Relaxed structures from a DFT study of the aqueous cleavage of the Si-N bond of Si(NH2)2-NH in the ring Si(NH2)2NH(SiH2NH) (a cluster model of silicon nitride) by F⁻; 3 further explicit waters

They can include metastable forms and fragments. Learned potentials proposed many of the starting structures.

The reactants' complex (1 F, 14 H, 4 N, 3 O and 2 Si atoms, charge -1, singlet), relaxed in B3LYP-D4 in a continuum of water:
24
pbc="F F F"
N 0.093 -1.474 -1.49
Si 1.119 -0.622 -0.4
N 1.542 0.807 -1.267
N 2.312 -1.616 0.387
Si 1.72 -1.245 1.975
N 0.536 -0.257 1.19
F -2.743 1.59 -0.153
O -0.859 2.378 -1.808
O -1.556 1.799 2.115
O -2.678 -0.981 -0.671
H 0.019 -1.157 -2.456
H 0.083 -2.492 -1.453
H 2.121 1.49 -0.78
H 1.875 0.707 -2.227
H 2.98 -2.292 0.037
H 1.2 -2.406 2.746
H 2.666 -0.524 2.868
H -0.15 0.414 1.533
H -0.067 1.834 -1.592
H -1.564 2.076 -1.177
H -2.144 1.409 2.778
H -2.054 1.721 1.248
H -1.743 -1.147 -0.932
H -2.711 -0.008 -0.472

The products' complex (1 F, 14 H, 4 N, 3 O and 2 Si atoms, charge -1, singlet), relaxed in B3LYP-D4 in a continuum of water:
24
pbc="F F F"
N -1.973 -0.491 1.424
Si -0.272 -0.391 0.942
N 1.009 0.152 2.024
N 0.074 -0.632 -0.768
Si 0.148 0.602 -1.955
N 1.351 1.839 -1.673
F -0.561 1.333 0.519
O -3.015 -1.562 -0.925
O 0.06 -2.071 1.381
O 3.159 0.726 0.266
H -2.188 -1.158 2.164
H -2.73 -1.173 -0.045
H 1.282 -0.495 2.762
H 0.505 -1.519 -1.018
H -0.46 -2.705 0.87
H 0.58 -0.039 -3.229
H -1.189 1.209 -2.188
H 1.062 2.622 -1.085
H -2.191 -1.502 -1.436
H -2.447 0.389 1.618
H 1.811 2.207 -2.507
H 2.456 0.469 0.924
H 2.624 1.102 -0.476
H 0.905 1.087 2.414

An intermediate (1 F, 14 H, 4 N, 3 O and 2 Si atoms, charge -1, singlet), relaxed in B3LYP-D4 in a continuum of water:
24
pbc="F F F"
N -0.438 -1.972 -1.165
Si 0.135 -0.344 -0.772
N -0.63 1.057 -1.534
N 1.451 -0.133 0.392
Si 0.518 -0.213 1.826
N -0.894 -0.208 0.839
F 1.274 -0.43 -2.105
O -1.982 2.326 1.25
O 1.307 -3.69 0.148
O 0.258 3.361 -0.322
H -1.364 -2.221 -0.822
H -0.365 -2.245 -2.145
H -1.61 1.2 -1.294
H -0.522 1.122 -2.546
H 2.441 -0.043 0.197
H 0.676 0.947 2.752
H 0.711 -1.425 2.679
H -1.675 -0.838 1.019
H -1.629 1.397 1.101
H -1.305 2.879 0.815
H 0.674 -3.069 -0.325
H 1.92 -3.095 0.605
H 1.035 3.131 0.208
H 0.013 2.508 -0.801

An intermediate (1 F, 14 H, 4 N, 3 O and 2 Si atoms, charge -1, singlet), relaxed in B3LYP-D4 in a continuum of water:
24
pbc="F F F"
N -0.251 2.076 2.217
Si -0.243 0.45 1.63
N -1.555 -0.206 0.684
N 1.274 -0.428 1.569
Si 2.036 0.109 0.145
N 0.664 1.158 -0.215
F -0.775 -0.224 3.089
O -1.013 0.501 -2.333
O -0.873 -2.77 -0.326
O -0.031 -1.791 -2.798
H -0.258 2.868 1.581
H -0.786 2.281 3.058
H -2.434 -0.335 1.184
H -1.735 0.204 -0.234
H 1.558 -1.12 2.255
H 3.289 0.888 0.316
H 2.264 -0.909 -0.91
H 0.862 2.161 -0.238
H 0.08 0.934 -1.067
H -0.931 1.075 -3.107
H -0.552 -2.501 -1.219
H -1.106 -1.901 0.097
H 0.93 -1.69 -2.733
H -0.416 -0.828 -2.642

A reactant or product on its own (8 H, 4 N and 2 Si atoms, singlet), relaxed in B3LYP-D4 in a continuum of water:
14
pbc="F F F"
N -1.37 1.472 0.469
Si -0.009 0.477 0.195
N 1.315 1.422 0.716
N 0.13 -1.154 0.803
Si 0.036 -1.875 -0.768
N -0.102 -0.263 -1.384
H -2.292 1.193 0.141
H -1.432 2.076 1.285
H 1.346 2.427 0.559
H 2.249 1.024 0.769
H 0.429 -1.512 1.703
H 1.241 -2.639 -1.189
H -1.138 -2.753 -1.02
H -0.403 0.104 -2.28

A reactant or product on its own (1 F, 9 H, 4 N and 2 Si atoms, singlet), relaxed in B3LYP-D4 in a continuum of water:
16
pbc="F F F"
N 2.242 0.292 0.995
Si 0.985 1.442 0.759
N -0.042 0.94 -0.54
Si -0.807 -0.561 -0.834
N -0.39 -1.586 0.453
N -2.475 -0.442 -1.147
F -0.251 -1.136 -2.267
H 2.679 0.211 1.912
H 2.923 0.115 0.257
H 1.419 2.814 0.38
H 0.294 1.515 2.073
H -0.213 1.659 -1.245
H 0.56 -1.59 0.823
H -0.872 -2.469 0.605
H -2.93 -1.074 -1.802
H -3.12 -0.131 -0.424
